Relaxed surfaces of MoHf2Sn3Ta6 (Cccm)

Miller indices refer to the conventional cell with roughly a = 7.5 Å, b = 22.5 Å, c = 5.4 Å. A slab's termination, or an adsorbate's site, needn't be the most stable one. Unless it was free, the lattice is the bulk crystal's, which may come from another functional.

A (131) slab (12 Hf, 6 Mo, 18 Sn and 36 Ta atoms), relaxed in r2SCAN with the first 24 atoms held:
72
Lattice="9.1547 0 0 0.0695 13.1348 0 0 0 25.4217" pbc="T T F"
Sn 2.994 2.282 11.312
Sn 7.571 2.282 11.312
Sn 4.509 6.718 11.317
Sn 1.547 10.98 11.306
Sn 6.058 11.004 11.265
Sn 9.153 6.695 11.359
Ta 5.272 0.603 12.231
Ta 8.398 9.346 12.247
Hf 8.38 12.676 12.244
Hf 5.282 3.951 12.262
Ta 2.242 5.066 12.277
Mo 2.254 8.314 12.253
Ta 5.265 8.835 13.144
Ta 2.195 0.072 13.164
Ta 0.694 2.349 13.224
Ta 8.323 4.534 13.212
Ta 6.849 6.72 13.244
Ta 3.791 11.022 13.176
Hf 3.733 2.88 14.144
Ta 3.716 6.209 14.141
Mo 0.705 7.242 14.135
Ta 0.717 10.49 14.11
Hf 6.831 11.604 14.126
Ta 6.773 1.818 14.157
Sn 9.102 0.137 7.598
Sn 1.459 4.499 7.644
Sn 6.098 4.512 7.59
Sn 7.425 8.95 7.631
Sn 4.571 13.076 7.616
Sn 3.128 8.934 7.716
Hf 2.41 1.85 8.315
Hf 8.498 6.344 8.327
Ta 8.221 2.757 8.512
Ta 5.189 7.105 8.541
Ta 2.146 11.5 8.517
Mo 5.354 10.567 8.626
Ta 6.759 0.063 9.434
Ta 5.31 2.28 9.415
Ta 3.776 4.525 9.449
Ta 8.361 11.026 9.422
Ta 2.285 6.74 9.466
Ta 0.766 8.892 9.47
Hf 0.777 0.663 10.355
Ta 0.643 3.911 10.402
Hf 6.895 5.088 10.357
Ta 6.727 8.3 10.395
Mo 3.862 9.441 10.436
Ta 3.752 12.561 10.37
Sn 4.395 0.091 14.992
Sn 9.147 0.17 15.038
Sn 6.018 4.551 15
Sn 3.031 8.938 15.009
Sn 1.426 4.48 15.084
Sn 7.491 8.841 15.079
Mo 8.23 6.068 15.805
Ta 8.333 2.874 16.179
Ta 5.207 7.249 16.229
Hf 5.234 10.604 16.331
Ta 2.229 11.604 16.309
Hf 2.258 1.751 16.363
Ta 6.728 0.042 16.716
Ta 2.197 6.696 16.703
Ta 0.684 8.749 16.724
Ta 5.258 2.322 16.772
Ta 8.503 11.057 16.766
Ta 3.975 4.75 17.003
Mo 6.56 4.84 17.705
Ta 0.134 4.937 17.831
Ta 4.124 13 17.799
Hf 0.236 0.419 17.918
Ta 7.53 7.337 17.872
Hf 3.299 9.13 17.929

A (041) slab (12 Hf, 6 Mo, 18 Sn and 36 Ta atoms), relaxed in r2SCAN with the first 27 atoms held:
72
Lattice="7.4464 0 0 3.7232 15.6124 0 0 0 26.6516" pbc="T T F"
Ta 2.786 1.318 11.335
Sn 5.585 5.253 11.364
Ta 8.383 9.188 11.394
Hf 3.723 7.566 11.701
Ta 8.385 5.988 12.049
Sn 5.626 9.891 12.05
Ta 10.196 13.714 11.974
Mo 7.446 12.151 12.338
Ta 4.662 2.703 12.626
Sn 5.626 14.411 12.626
Ta 2.749 10.589 12.701
Hf 7.446 1.124 12.974
Sn 1.862 3.437 13.311
Ta 6.509 7.372 13.341
Ta 8.383 15.114 13.281
Hf 3.723 5.75 13.648
Ta 4.697 11.897 13.921
Ta 6.507 4.171 13.996
Sn 9.267 8.075 13.996
Mo 7.446 10.335 14.284
Ta 2.784 0.886 14.573
Ta 4.697 8.772 14.648
Sn 9.267 12.595 14.572
Hf 3.723 14.92 14.921
Ta 6.509 13.298 15.228
Sn 5.585 1.62 15.258
Ta 8.383 5.555 15.287
Hf 3.388 11.657 7.723
Ta 8.066 12.603 7.867
Sn 5.476 13.829 8.035
Ta 6.533 1.406 8.321
Ta 8.625 9.837 8.28
Mo 3.963 0.407 8.638
Sn 1.943 2.475 8.642
Hf 7.141 5.031 8.903
Ta 10.005 14.199 8.929
Ta 4.398 6.105 8.979
Sn 1.729 7.133 9.379
Ta 4.789 3.11 9.487
Ta 6.602 10.909 9.502
Hf 3.779 9.463 9.625
Ta 6.346 7.754 10.102
Ta 4.58 15.573 10.127
Sn 9.323 11.69 10.243
Mo 7.448 13.97 10.323
Ta 4.697 12.395 10.649
Ta 2.807 4.547 10.691
Sn 5.56 0.625 10.852
Hf 7.46 2.985 10.872
Hf 3.71 3.876 15.753
Sn 5.601 6.246 15.77
Ta 2.776 10.096 15.924
Ta 0.92 2.317 15.953
Mo 7.423 8.501 16.275
Sn 5.581 10.812 16.402
Ta 2.858 6.907 16.514
Ta 8.501 14.766 16.484
Hf 3.707 13.029 16.969
Ta 6.383 3.776 17.134
Ta 8.318 11.5 17.142
Sn 5.69 15.341 17.202
Ta 6.725 0.629 17.674
Hf 4.006 1.824 17.732
Ta 4.883 8.305 17.681
Sn 1.775 4.402 17.981
Mo 7.208 6.476 17.976
Ta 4.638 5.464 18.298
Ta 6.35 12.679 18.41
Sn 9.381 8.748 18.516
Ta 6.768 9.906 18.808
Hf 3.978 10.92 18.914
Sn 9.153 13.618 19.066
